Relaxed point defects in Sr2ZrTiN4 (P4/nmm)

Each is one defect in a periodic cell, named by the atoms that it adds and removes. Nearby atoms may have rearranged, and its site needn't be the most stable one. Unless it was free, the lattice is the bulk crystal's, which may come from another functional.

Zr in place of one N atom (N63Sr32Ti16Zr17, charge +1), relaxed in r2SCAN:
128
Lattice="7.9133 7.9133 0 -7.9133 7.9133 0 0 0 16.0807" pbc="T T T"
N -2.987 2.988 0.002
N 1.007 6.908 0.003
N 4.928 6.908 0.003
N -0.889 8.907 0.03
N 2.967 8.904 0.033
N 6.823 8.908 0.032
N 1.008 10.901 0.002
N 0.954 2.906 0.12
N -0.991 4.95 0.09
N -6.954 6.999 0.102
N -2.938 6.999 0.103
N -2.933 10.819 0.12
N -0.988 12.863 0.09
Ti 2.967 3.042 0.567
Ti -4.946 6.847 0.563
Ti 2.967 6.919 0.648
Ti 2.967 10.892 0.645
Ti -1.022 2.994 0.703
Ti -0.961 6.908 0.698
Ti 6.896 6.908 0.698
Ti -0.957 10.907 0.702
N -4.947 6.927 2.418
N -4.946 10.873 2.421
N -1.031 2.967 2.52
N -0.952 6.934 2.516
N 2.967 6.895 2.469
N 6.887 6.933 2.516
N -0.948 10.88 2.52
N 2.968 10.918 2.467
Sr 0.988 4.926 2.612
Sr -2.966 4.968 2.614
Sr -6.904 8.904 2.608
Sr -2.989 8.904 2.608
Sr 0.998 8.906 2.613
Sr 4.937 8.905 2.613
Sr -2.967 12.84 2.612
Sr 0.987 12.88 2.614
Sr -0.994 2.964 5.027
Sr 2.967 2.972 4.977
Sr -4.945 6.922 4.976
Sr -0.984 6.933 5.024
Sr 2.968 6.92 4.997
Sr 6.917 6.933 5.025
Sr -0.983 10.877 5.026
Sr 2.966 10.891 4.996
N -2.968 4.938 5.201
N 0.989 4.959 5.2
N 4.944 4.957 5.2
N -6.907 8.902 5.17
N -2.986 8.904 5.171
N 1.015 8.905 5.207
N 4.92 8.907 5.207
N 0.988 12.852 5.201
Zr -2.969 4.935 7.218
Zr 0.992 4.959 7.217
Zr 4.943 4.959 7.217
Zr -6.911 8.902 7.186
Zr -2.982 8.902 7.186
Zr 1.003 8.906 7.226
Zr 4.932 8.906 7.225
Zr 0.99 12.848 7.218
N -0.981 0.99 7.987
N 0.998 2.971 8.009
N 2.967 4.962 8.046
N -6.918 6.92 8.013
N -2.975 6.921 8.014
N -4.947 8.902 8.029
N -0.998 8.903 7.986
N -2.977 10.884 8.009
N 2.967 12.844 8.04
N -2.964 2.963 8.091
N -0.988 4.946 8.067
N 0.987 6.933 8.084
N 4.948 6.932 8.084
N 2.967 8.906 8.082
N 0.985 10.876 8.092
N -0.991 12.859 8.067
Zr -0.968 2.95 8.847
Zr 2.967 2.969 8.847
Zr -4.946 6.923 8.846
Zr -1.006 6.942 8.848
Zr 6.94 6.941 8.848
Zr -1.011 10.863 8.847
Zr 2.967 6.928 8.893
Zr 2.967 10.883 8.897
N -0.982 2.971 10.876
N -0.993 6.918 10.877
N 2.967 6.9 10.929
N -4.947 6.991 10.862
N -4.946 10.833 10.866
N -0.998 10.884 10.876
N 2.968 10.914 10.934
N -0.985 14.831 10.877
Sr -2.86 4.857 10.982
Sr 0.908 5.025 10.996
Sr 0.881 12.769 10.982
Sr -2.887 12.938 10.996
Sr -6.893 8.901 11.076
Sr -3 8.901 11.076
Sr 0.963 8.899 11.066
Sr 4.972 8.898 11.066
Sr 2.967 3.721 13.24
Sr -4.946 6.055 13.167
Sr -0.988 2.982 13.479
Sr -0.989 6.909 13.481
Sr 2.967 7.038 13.516
Sr 2.967 10.737 13.518
Sr -0.99 10.896 13.479
Sr -0.99 14.822 13.481
N 0.929 0.999 13.624
N -2.825 4.859 13.625
N 0.872 5.025 13.63
N -2.909 8.912 13.624
N 1.02 8.901 13.618
N 4.915 8.901 13.619
N 0.847 12.773 13.625
N -2.851 12.938 13.63
Zr -4.947 8.836 14.124
Ti 0.717 1.002 15.547
Ti -2.923 4.916 15.461
Ti 0.945 4.981 15.468
Ti -2.697 8.915 15.548
Ti 1.023 8.904 15.452
Ti 4.912 8.904 15.452
Ti 0.944 12.829 15.461
Ti -2.924 12.894 15.468
N 2.967 4.926 16
N -4.946 4.965 15.982

Zr in place of one N atom (N63Sr32Ti16Zr17, charge +3), relaxed in r2SCAN:
128
Lattice="7.9133 7.9133 0 -7.9133 7.9133 0 0 0 16.0807" pbc="T T T"
N -0.983 0.989 0.016
N -0.988 4.947 0.007
N 2.968 4.97 0.036
N 0.988 6.935 0.048
N 4.95 6.935 0.046
N -0.994 8.902 0.014
N 0.987 10.87 0.048
N 4.95 10.87 0.046
N 2.968 12.835 0.035
N -0.989 12.858 0.007
Ti -0.976 2.968 0.638
Ti 2.967 2.969 0.604
Ti -4.946 6.922 0.604
Ti -1 6.924 0.638
Ti -1 10.88 0.638
Ti -0.976 14.837 0.638
Ti 2.969 6.952 0.669
Ti 2.969 10.852 0.669
N 2.967 2.987 2.416
N -4.946 6.901 2.415
N -0.965 2.99 2.464
Sr -2.989 4.945 2.473
Sr 1.015 4.947 2.473
Sr 4.922 4.946 2.474
N -1.01 6.903 2.464
N 2.971 6.962 2.511
N 2.969 10.845 2.51
N -1.01 10.902 2.464
Sr 1.013 12.859 2.473
N -0.968 14.815 2.464
Sr -6.89 8.9 2.588
Sr -3 8.9 2.583
Sr 0.94 8.902 2.565
Sr 5.002 8.904 2.569
Sr 2.972 3.09 4.843
Sr -4.943 6.801 4.84
Sr -1.098 3.137 4.893
Sr -0.882 6.761 4.893
Sr -0.881 11.043 4.893
Sr -1.093 14.666 4.894
Sr 2.964 6.885 5.005
Sr 2.967 10.914 5.006
N -3.019 4.883 5.192
N 1.038 5.008 5.19
N 4.896 5.009 5.192
N -6.572 8.902 5.167
N -3.308 8.902 5.162
N 1.041 12.793 5.19
N 0.639 8.903 5.29
N 5.322 8.9 5.299
Zr 0.311 0.989 6.906
Zr -2.295 8.902 6.91
Zr -4.951 8.9 7.075
Zr 1.012 4.896 7.191
Zr -2.991 4.996 7.192
Zr -2.991 12.808 7.193
Zr 1.011 12.908 7.191
Zr 0.97 8.902 7.297
Zr 4.967 8.903 7.301
N 1.205 2.628 7.874
N -0.99 4.946 7.93
N -6.709 7.263 7.874
N -3.188 7.262 7.875
N -3.188 10.542 7.874
N -0.99 12.858 7.93
N 0.992 6.859 8.047
N 2.968 8.902 7.998
N 0.991 10.945 8.048
N -2.97 3.033 8.051
N 2.966 4.937 8.149
N -4.947 4.953 8.149
N 4.944 6.858 8.05
N -0.795 8.902 8.488
N 6.729 8.902 8.494
Zr -1.009 3.016 8.931
Zr -0.968 6.876 8.929
Zr 2.967 6.926 8.905
Zr -0.969 10.928 8.93
Zr 2.967 10.877 8.905
Zr -1.009 14.787 8.932
Zr 2.966 3.11 9.031
Zr -4.948 6.781 9.032
N -0.978 3.066 10.92
N -0.999 6.827 10.918
N 2.969 6.961 10.91
N 2.965 10.841 10.91
N -0.995 10.976 10.919
N -0.983 14.737 10.92
N 2.964 2.963 11.018
N -4.944 6.926 11.018
Sr 0.972 0.986 11.083
Sr -2.95 8.904 11.081
Sr 0.964 8.899 11.095
Sr 4.971 8.904 11.094
Sr -2.965 4.892 11.193
Sr 0.989 4.999 11.193
Sr 4.948 4.993 11.192
Sr 0.989 12.809 11.192
Sr -0.969 2.967 13.538
Sr -4.946 6.939 13.547
Sr -1.008 6.925 13.537
Sr 2.967 6.957 13.536
Sr 2.97 10.848 13.537
Sr -4.944 10.865 13.547
Sr -1.01 10.879 13.538
Sr -0.967 14.838 13.539
N 0.961 0.991 13.608
N -2.973 4.912 13.639
N 0.995 4.982 13.64
N 4.94 4.982 13.639
N -2.94 8.902 13.608
N 0.967 8.904 13.625
N 4.97 8.902 13.625
N 0.994 12.822 13.639
Ti 0.986 0.989 15.428
Ti -2.97 4.93 15.448
Ti 0.993 4.963 15.449
Ti 4.943 4.962 15.449
Ti -2.963 8.902 15.429
Ti 0.978 8.903 15.448
Ti 4.959 8.903 15.448
Ti 0.993 12.842 15.448
N -4.946 8.902 16.042
N 0.99 2.976 16.056
N -2.968 6.916 16.057
N 2.969 8.902 16.067
N -2.968 10.889 16.057
N 0.99 14.828 16.056

Zr in place of one N atom (N63Sr32Ti16Zr17, charge +5), loosely relaxed in r2SCAN:
128
Lattice="7.9133 7.9133 0 -7.9133 7.9133 0 0 0 16.0807" pbc="T T T"
N 1.006 2.918 0.124
N -0.976 4.838 0.133
N -6.907 6.972 0.125
N 4.958 6.973 0.148
N -4.885 8.902 0.058
N -0.978 8.902 0.096
N 2.928 8.902 0.071
N 4.958 10.831 0.146
N -0.976 12.965 0.133
Ti -4.862 6.881 0.613
Ti 2.904 6.881 0.628
Ti -4.862 10.923 0.613
Ti 2.905 10.923 0.628
Ti -0.976 2.865 0.7
Ti -0.977 6.885 0.662
Ti 6.937 7.026 0.701
Ti -0.977 10.918 0.663
Sr -6.397 8.901 2.293
Sr 4.416 8.901 2.362
N -4.833 6.886 2.451
N -0.981 6.891 2.491
N 2.876 6.873 2.467
N -4.834 10.917 2.45
N -0.982 10.912 2.492
N 2.877 10.93 2.466
Sr 1.01 4.942 2.583
Sr 4.935 4.934 2.557
Sr -2.977 4.957 2.556
Sr -2.861 8.901 2.551
Sr 0.895 8.902 2.552
Sr 1.01 12.861 2.584
N -0.944 2.698 2.661
N 6.969 7.193 2.661
Zr -0.979 0.988 3.81
Sr -4.843 6.837 4.984
Sr 2.91 6.867 5.008
Sr -0.978 7.057 5.033
N 5.323 8.903 5.032
Sr -0.972 10.747 5.034
Sr 2.906 10.934 5.008
Sr -4.85 10.97 4.983
N 1.028 5.046 5.23
N -3.008 5.073 5.226
N -3.035 8.905 5.183
N 1.069 8.9 5.173
N -3.009 12.728 5.225
N 1.03 12.762 5.231
Sr -1.052 3.532 5.305
Sr -1.055 14.27 5.303
Zr 0.893 0.988 7.219
Zr -3.018 8.902 7.216
Zr 1.05 8.901 7.206
Zr 5.045 8.901 7.153
Zr -3.018 5.044 7.273
Zr 1.037 5.019 7.264
Zr -3.019 12.76 7.272
Zr 1.038 12.784 7.265
N -2.917 2.991 7.872
N 0.936 2.969 7.927
N -0.989 5.015 7.947
N 4.996 6.898 7.873
N -5.068 8.902 7.916
N -0.983 8.902 7.882
N 3.086 8.902 7.911
N -0.989 12.788 7.943
N 0.937 14.834 7.927
N 1.046 6.97 8.133
N 1.046 10.833 8.133
N -0.986 0.988 8.158
N 2.968 4.936 8.162
N -4.944 4.955 8.162
N -3.013 6.985 8.168
N -3.014 10.819 8.168
Zr 2.905 2.93 8.894
Zr -1 3.025 8.856
Zr -5.007 6.96 8.894
Zr -0.979 6.974 8.873
Zr 3.037 6.958 8.873
Zr -0.979 10.83 8.872
Zr 3.038 10.845 8.873
Zr -1 14.778 8.855
N 2.909 2.925 10.901
N -1.002 3.031 10.858
N -0.975 6.947 10.884
N -5.007 6.964 10.901
N 3.034 6.963 10.883
N 3.037 10.84 10.883
N -0.978 10.855 10.883
N -0.999 14.771 10.857
Sr 0.964 0.99 11.106
Sr -2.968 4.976 11.094
Sr 1 4.974 11.088
Sr -2.963 8.899 11.089
Sr 1.008 8.903 11.091
Sr 4.965 8.899 11.111
Sr -2.969 12.83 11.094
Sr 1 12.824 11.089
Sr -0.983 2.973 13.464
Sr -4.918 6.92 13.48
Sr -0.98 6.928 13.49
Sr 2.956 6.921 13.479
Sr -4.92 10.885 13.48
Sr -0.978 10.877 13.49
Sr 2.954 10.884 13.479
Sr -0.985 14.832 13.464
N -2.922 4.888 13.642
N 0.961 4.896 13.643
N 4.991 5.003 13.643
N -6.883 8.902 13.62
N -2.938 8.903 13.63
N 0.986 8.903 13.633
N 4.914 8.903 13.639
N 0.962 12.91 13.644
Ti -6.885 8.902 15.418
Ti -2.924 8.902 15.439
Ti 0.97 8.902 15.444
Ti 4.925 8.902 15.441
Ti -2.932 4.901 15.453
Ti 0.976 4.902 15.453
Ti 4.981 4.99 15.453
Ti 0.976 12.902 15.454
N -0.973 0.988 15.985
N -2.918 6.881 16.043
N 0.964 6.884 16.049
N -2.918 10.922 16.044
N -4.931 4.943 16.052
N 2.981 4.948 16.052
N 0.965 10.92 16.051

Zr in place of one N atom (N63Sr32Ti16Zr17, charge +7), relaxed in r2SCAN:
128
Lattice="7.9133 7.9133 0 -7.9133 7.9133 0 0 0 16.0807" pbc="T T T"
N 1.109 2.826 0.031
N -1.023 4.956 0.029
N 0.959 6.916 0.048
N -3.123 7.119 0.005
N -3.086 10.736 0.032
N 2.97 12.816 0.027
N -0.949 12.87 0.021
N 2.969 4.986 0.071
N 4.981 6.914 0.051
Ti -0.959 10.893 0.65
Ti -1.017 2.982 0.658
Ti 2.968 3.177 0.741
Ti -4.942 6.713 0.712
Ti -1 6.924 0.664
Ti 2.968 6.961 0.698
Ti 2.968 10.85 0.676
Ti -0.979 14.835 0.661
N -1.02 2.945 2.446
N 6.955 6.962 2.45
N -0.957 10.853 2.438
N 2.969 3.015 2.529
N -4.952 6.865 2.506
N -1.013 6.967 2.453
N 2.968 6.972 2.494
N 2.967 10.882 2.47
Sr 0.981 1 2.69
Sr -2.942 4.93 2.729
Sr 0.981 5.011 2.69
Sr 4.954 5.011 2.689
Sr -2.96 8.91 2.69
Sr 1.015 8.924 2.681
Sr 4.922 8.923 2.68
Sr 0.963 12.837 2.729
Sr -4.944 6.932 5.043
Sr -0.969 2.982 5.083
Sr 2.964 2.994 5.087
Sr -0.975 6.975 5.074
Sr 2.97 6.979 5.081
Sr 6.904 6.972 5.071
Sr -1.004 10.895 5.082
Sr 2.965 10.929 5.058
N 0.967 4.994 5.198
N 4.968 4.986 5.196
N -6.897 8.866 5.234
N -2.997 8.872 5.235
N 1.016 8.999 5.204
N 4.918 9.003 5.201
N -2.964 5.001 5.308
N 0.983 12.915 5.309
Zr 1 4.996 7.21
Zr 4.933 4.992 7.209
Zr -6.896 8.882 7.249
Zr 1.02 9.001 7.218
Zr 4.914 9.002 7.215
Zr -2.969 5.02 7.325
Zr -2.999 8.882 7.252
Zr 0.986 12.929 7.326
N -0.991 1.036 7.959
N 1.017 2.976 7.959
N 1.023 7.003 7.958
N 4.911 7.002 7.951
N -0.99 8.95 7.957
N -2.999 10.887 7.961
N -0.961 5.005 8.139
N 2.967 4.993 8.06
N 2.968 9.006 8.114
N -1.021 12.915 8.14
N -2.961 3.054 8.163
N -4.948 5.045 8.226
N -4.949 8.876 8.189
N 0.98 10.964 8.173
N -6.924 6.962 8.318
N -2.974 6.964 8.326
Zr -0.936 2.981 8.822
Zr 2.967 3.011 8.849
Zr 2.968 6.991 8.841
Zr -1.047 10.892 8.828
Zr -0.909 7.018 8.858
Zr 6.84 7.014 8.856
Zr 2.968 10.954 8.965
Zr -4.95 6.987 9.073
Sr -2.467 4.969 10.792
Sr 0.495 12.893 10.797
Sr 0.926 1.118 10.949
N -0.896 3.011 10.872
N 2.963 3.067 10.876
N -0.871 6.983 10.892
N 2.976 6.968 10.88
N 6.794 6.983 10.889
N -1.075 10.918 10.879
Sr 1.092 5.012 11.015
Sr 4.848 4.995 11.014
Sr 1.016 8.909 11.023
Sr 4.922 8.924 11.024
Sr -2.917 9.033 10.969
N 2.968 10.904 11.017
N -4.96 7.21 11.323
Sr -4.936 4.951 12.353
Zr -4.976 7.666 13.339
Sr -1.041 3.011 13.435
Sr -0.923 6.896 13.428
Sr 6.861 6.898 13.425
Sr -0.932 10.932 13.441
Sr 2.968 3.171 13.457
Sr 2.964 6.881 13.455
N -6.61 8.882 13.538
N -2.857 4.924 13.591
N 1.004 8.821 13.602
N 4.938 8.818 13.606
N -3.327 8.864 13.552
Sr 2.972 10.388 13.647
N 0.895 12.849 13.585
N 0.971 4.974 13.666
N 4.962 4.977 13.665
Ti 0.811 1.016 15.391
Ti -2.972 4.903 15.408
Ti -2.797 8.921 15.392
Ti 0.99 8.851 15.415
Ti 4.947 8.852 15.419
Ti 1.003 12.821 15.403
Ti 0.969 4.985 15.468
Ti 4.969 4.983 15.467
N -0.988 0.99 15.899
N -0.99 8.904 15.879
N -2.962 2.964 16.02
N 2.97 8.892 16.032
N 0.988 10.878 16.01
N -6.749 7.127 16.055

Zr in place of one N atom (N63Sr32Ti16Zr17, charge -1), loosely relaxed in r2SCAN:
128
Lattice="7.9133 7.9133 0 -7.9133 7.9133 0 0 0 16.0807" pbc="T T T"
N 2.968 4.951 0.024
N 0.998 6.932 0
N 4.939 6.932 -0.002
N 0.998 10.872 -0.001
N 2.968 12.853 0.024
Ti -1 2.972 0.614
Ti 2.967 2.967 0.639
Ti -4.946 6.924 0.639
Ti -0.978 6.919 0.613
Ti 2.968 6.926 0.646
Ti 6.914 6.918 0.613
Ti -0.978 10.885 0.614
Ti 2.968 10.877 0.645
N -1.024 2.991 2.43
N -0.954 6.9 2.429
N 6.891 6.899 2.429
N -0.953 10.903 2.429
Sr 0.97 0.989 2.471
N 2.967 2.974 2.461
Sr 1.014 4.92 2.541
Sr -2.993 4.973 2.542
N -4.947 6.917 2.46
N 2.968 6.929 2.48
Sr -2.95 8.902 2.47
N 2.969 10.874 2.479
Sr -2.993 12.831 2.542
Sr 1.015 12.883 2.542
Sr 1.008 8.902 2.551
Sr 4.927 8.901 2.552
N 0.818 0.988 4.924
Sr -1.072 3.006 4.87
Sr -0.908 6.888 4.868
Sr 6.84 6.888 4.869
N -2.785 8.904 4.919
Sr -0.905 10.917 4.869
Sr 2.97 6.919 5.022
Sr -4.948 6.987 5.003
Sr -4.948 10.819 5.005
Sr 2.967 10.885 5.02
N -2.946 4.948 5.161
N 0.967 4.944 5.159
N 1.007 8.901 5.2
N 4.934 8.904 5.201
N -2.942 12.855 5.159
N 0.969 12.864 5.162
Zr 0.532 0.99 6.906
Zr -2.515 8.903 6.903
Zr 0.978 4.915 7.166
Zr -2.957 4.979 7.167
Zr 0.975 8.901 7.236
Zr 4.966 8.901 7.238
Zr -2.955 12.826 7.165
Zr 0.979 12.889 7.168
N 2.968 5.044 7.838
N 2.968 12.76 7.85
N 1.216 2.739 8.037
N -2.937 2.999 8.034
N -0.99 4.948 8.028
N 0.961 6.892 8.04
N 4.978 6.89 8.036
N -6.696 7.155 8.035
N -3.198 7.158 8.037
Zr -4.947 8.905 7.98
N 2.971 8.901 8.021
N -3.196 10.649 8.038
N 0.962 10.91 8.038
N -0.987 12.856 8.029
N -0.878 8.902 8.296
N 6.813 8.902 8.315
Zr 2.97 6.92 8.841
Zr 2.969 10.881 8.844
Zr -0.958 2.986 8.917
Zr -1.021 6.908 8.914
Zr -1.02 10.896 8.914
Zr -0.956 14.818 8.916
Zr 2.967 3.39 9.178
Zr -4.947 6.504 9.179
N -0.986 3.009 10.925
N -0.994 6.887 10.923
N 2.967 6.944 10.874
N -0.996 10.917 10.923
N 2.972 10.855 10.875
N -0.982 14.791 10.925
Sr -6.858 8.904 11.058
Sr -3.035 8.903 11.059
Sr 0.965 8.902 11.057
Sr 4.974 8.897 11.057
N 2.966 3.136 11.16
Sr -2.931 4.868 11.208
Sr 0.951 5.024 11.21
Sr 4.982 5.024 11.209
N -4.948 6.75 11.162
Sr 0.956 12.775 11.209
Sr -0.959 2.945 13.535
Sr -1.017 6.948 13.534
Sr 2.97 6.945 13.523
Sr -1.016 10.856 13.535
Sr 2.968 10.859 13.524
Sr -0.96 14.862 13.535
N 0.983 0.989 13.612
Sr 2.968 2.986 13.607
N -2.946 4.909 13.647
N 0.969 4.984 13.647
N 4.967 4.981 13.647
Sr -4.945 6.906 13.608
N -2.96 8.903 13.612
N 0.994 8.901 13.597
N 4.944 8.903 13.597
N 0.968 12.822 13.646
Ti 0.989 0.989 15.435
Ti -2.967 8.902 15.434
Ti 0.991 8.902 15.431
Ti 4.946 8.902 15.431
Ti -2.963 4.934 15.462
Ti 0.986 4.958 15.463
Ti 4.951 4.957 15.463
Ti 0.986 12.846 15.462
N 0.988 2.969 16.077
N -0.989 4.946 16.077
N -2.967 6.923 16.077
N -4.946 8.902 16.076
N -0.984 8.902 16.054
N 2.969 8.902 16.077
N 6.92 8.902 16.057
N -2.967 10.881 16.078
N 4.939 10.872 16.078
N -0.988 12.857 16.077
N 0.989 14.835 16.076

Zr in place of one N atom (N63Sr32Ti16Zr17, charge +4, atomic moments summing to 0.8 μB), loosely relaxed in r2SCAN:
128
Lattice="7.9133 7.9133 0 -7.9133 7.9133 0 0 0 16.0807" pbc="T T T"
N -0.981 0.989 0.021
N -0.988 4.946 0.003
N 2.968 4.972 0.037
N -0.996 8.902 0.02
N 2.968 12.832 0.036
N -0.989 12.858 0.003
N 0.987 6.935 0.054
N 4.95 6.935 0.051
N 0.987 10.87 0.053
N 4.95 10.87 0.051
Ti -0.975 2.968 0.637
Ti 2.968 2.971 0.599
Ti -4.946 6.92 0.599
Ti -1.002 6.924 0.638
Ti -1.002 10.88 0.638
Ti -0.975 14.836 0.637
Ti 2.969 6.956 0.674
Ti 2.969 10.848 0.675
N 2.968 2.988 2.412
N -4.946 6.901 2.411
N -0.962 2.992 2.465
Sr -2.985 4.938 2.459
Sr 1.008 4.954 2.458
Sr 4.927 4.954 2.459
N -1.015 6.9 2.466
N 2.97 6.963 2.519
N 2.971 10.842 2.52
N -1.015 10.905 2.466
Sr 1.008 12.849 2.458
N -0.962 14.812 2.465
Sr -6.887 8.901 2.583
Sr -3.004 8.901 2.58
Sr 0.928 8.903 2.569
Sr 5.017 8.901 2.574
Sr 2.969 3.127 4.814
Sr -4.943 6.764 4.813
Sr -1.078 3.153 4.888
Sr -0.898 6.751 4.889
Sr -0.895 11.053 4.889
Sr -1.079 14.653 4.889
Sr 2.966 6.875 5.003
Sr 2.962 10.929 5.004
N -3.022 4.881 5.201
N 1.042 5.012 5.198
N 4.893 5.008 5.201
N -6.555 8.902 5.19
N -3.33 8.903 5.19
N 1.042 12.794 5.198
N 0.556 8.901 5.321
N 5.424 8.903 5.337
Zr 0.28 0.989 6.908
Zr -2.273 8.902 6.919
Zr -4.955 8.901 6.98
Zr 1.015 4.898 7.197
Zr -2.995 4.992 7.2
Zr -2.995 12.811 7.2
Zr 1.015 12.905 7.197
Zr 0.975 8.902 7.309
Zr 4.966 8.902 7.316
N 1.159 2.643 7.852
N -0.99 4.946 7.936
N -6.753 7.248 7.853
N -3.143 7.245 7.86
N -3.143 10.559 7.861
N -0.989 12.858 7.936
N 2.968 8.902 8.005
N -2.974 3.035 8.061
N 0.996 6.857 8.054
N 4.939 6.856 8.059
N 0.996 10.947 8.054
N 2.966 4.908 8.168
N -4.948 4.982 8.168
N -0.793 8.901 8.479
N 6.728 8.902 8.49
Zr -1.016 3.019 8.941
Zr -0.96 6.872 8.94
Zr 2.967 6.919 8.911
Zr -0.96 10.931 8.939
Zr 2.967 10.884 8.911
Zr -1.017 14.784 8.941
Zr 2.964 3.048 9.007
Zr -4.949 6.842 9.008
N -0.983 3.069 10.917
N -0.992 6.825 10.916
N 2.964 6.96 10.912
N 2.971 10.842 10.912
N -0.999 10.978 10.915
N -0.977 14.734 10.916
N -4.951 6.929 10.984
N -4.943 10.872 10.983
Sr 0.96 0.992 11.097
Sr -2.941 8.898 11.096
Sr 0.98 8.905 11.109
Sr 4.956 8.897 11.107
Sr -2.977 4.897 11.189
Sr 0.999 4.994 11.191
Sr 4.937 5 11.19
Sr 0.999 12.8 11.192
Sr -0.971 2.972 13.543
Sr -4.944 6.941 13.544
Sr -1.007 6.921 13.543
Sr 2.97 6.956 13.547
Sr 2.966 10.849 13.547
Sr -4.948 10.864 13.544
Sr -1.003 10.884 13.542
Sr -0.975 14.833 13.543
N 0.962 0.988 13.605
N -2.977 4.912 13.635
N 1 4.982 13.635
N 4.936 4.977 13.635
N -2.941 8.904 13.604
N 0.965 8.901 13.63
N 4.971 8.904 13.629
N 1 12.826 13.635
Ti 0.986 0.989 15.427
Ti -2.971 4.93 15.445
Ti 0.994 4.963 15.445
Ti 4.942 4.962 15.445
Ti -2.964 8.903 15.427
Ti 0.994 12.842 15.445
Ti 0.976 8.903 15.452
Ti 4.96 8.903 15.452
N -4.946 8.902 16.04
N 0.991 2.977 16.052
N -2.969 6.915 16.053
N 2.969 8.902 16.069
N -2.969 10.889 16.053
N 0.991 14.828 16.052

Zr in place of one N atom (N63Sr32Ti16Zr17, charge +6, atomic moments summing to 0.6 μB), relaxed in r2SCAN:
128
Lattice="7.9133 7.9133 0 -7.9133 7.9133 0 0 0 16.0807" pbc="T T T"
N 1.068 2.872 0.02
N -1.018 4.953 0.023
N 2.968 4.97 0.047
N -3.046 10.784 0.02
N -0.959 12.865 0.02
N 0.963 6.917 0.051
N 4.974 6.916 0.051
Ti -1.01 2.982 0.649
Ti -0.968 10.895 0.647
Ti 2.967 3.116 0.711
Ti -4.945 6.777 0.667
Ti -1.001 6.917 0.657
Ti 2.968 6.949 0.688
Ti 2.967 10.867 0.664
Ti -0.978 14.829 0.656
N -1.013 2.95 2.447
N -0.965 10.861 2.444
N 2.967 2.999 2.507
N -4.948 6.88 2.47
N -1.02 6.959 2.454
N 2.968 6.962 2.489
N 6.957 6.956 2.453
N 2.967 10.895 2.461
Sr 0.983 1.002 2.677
Sr -2.949 4.938 2.689
Sr 0.983 4.997 2.664
Sr 4.951 4.995 2.663
Sr -2.963 8.916 2.676
Sr 1.007 8.921 2.662
Sr 4.928 8.921 2.661
Sr 0.971 12.85 2.69
Sr -4.947 6.927 5.015
Sr 2.967 10.942 5.035
Sr -0.974 2.987 5.064
Sr 2.967 2.988 5.067
Sr -0.967 6.97 5.054
Sr 2.968 6.976 5.063
Sr 6.901 6.97 5.053
Sr -1.006 10.898 5.063
N 0.973 4.985 5.193
N 4.962 4.983 5.193
N -6.891 8.867 5.234
N -3.003 8.866 5.234
N 1.02 9.002 5.2
N 4.915 9.002 5.198
N -2.964 5.009 5.302
N 0.983 12.919 5.303
Zr 1.001 4.994 7.207
Zr 4.933 4.993 7.206
Zr 1.02 9 7.216
Zr 4.914 9 7.214
Zr -2.97 5.022 7.323
Zr -6.893 8.884 7.251
Zr -3.001 8.884 7.252
Zr 0.99 12.934 7.323
N -0.99 1.037 7.96
N 1.019 2.977 7.964
N 1.024 7.003 7.957
N 4.911 7.002 7.953
N -0.99 8.95 7.957
N -2.999 10.89 7.966
N -0.962 5.006 8.134
N 2.967 4.995 8.062
N 2.968 9.008 8.114
N -1.018 12.916 8.134
N -2.961 3.054 8.16
N -4.947 5.046 8.227
N -4.947 8.877 8.2
N 0.982 10.966 8.164
N -6.922 6.965 8.322
N -2.972 6.966 8.325
Zr -0.935 2.983 8.827
Zr 2.968 6.994 8.849
Zr -1.044 10.894 8.829
Zr 2.967 3.013 8.858
Zr -0.908 7.017 8.862
Zr 6.841 7.016 8.861
Zr 2.968 10.958 8.972
Zr -4.948 6.983 9.085
Sr -2.461 4.972 10.82
Sr 0.485 12.887 10.822
N -0.899 3.006 10.876
N 2.967 3.065 10.884
N -0.869 6.984 10.895
N 2.967 6.968 10.887
N 6.803 6.984 10.893
N -1.081 10.919 10.878
Sr 0.928 1.12 10.974
Sr 1.091 5.006 11.035
Sr 4.843 5.005 11.036
Sr 1.009 8.918 11.048
Sr 4.925 8.916 11.048
Sr -2.911 9.032 10.979
N 2.97 10.909 11.023
N -4.952 7.209 11.334
Sr -4.943 4.953 12.377
Zr -4.956 7.676 13.362
Sr -1.027 3.015 13.467
Sr 2.967 3.17 13.478
Sr -0.934 6.903 13.453
Sr 2.968 6.878 13.484
Sr 6.868 6.904 13.452
Sr -0.947 10.929 13.468
N -2.848 4.934 13.577
N 0.995 8.826 13.616
N 4.943 8.827 13.618
N -6.605 8.873 13.559
N -3.302 8.868 13.562
N 0.875 12.852 13.575
N 0.973 4.971 13.657
N 4.962 4.97 13.657
Sr 2.968 10.384 13.673
Ti 0.868 1.001 15.426
Ti -2.974 4.927 15.401
Ti -2.849 8.913 15.425
Ti 0.977 8.855 15.433
Ti 4.958 8.855 15.435
Ti 0.998 12.842 15.4
Ti 0.971 4.971 15.467
Ti 4.964 4.969 15.467
N -0.968 0.989 15.915
N -1.01 8.902 15.907
N -2.963 2.966 16.025
N 2.969 8.894 16.033
N 0.987 10.879 16.022
N -6.82 7.047 16.058
N -3.068 7.047 16.068
N 2.968 12.834 16.068
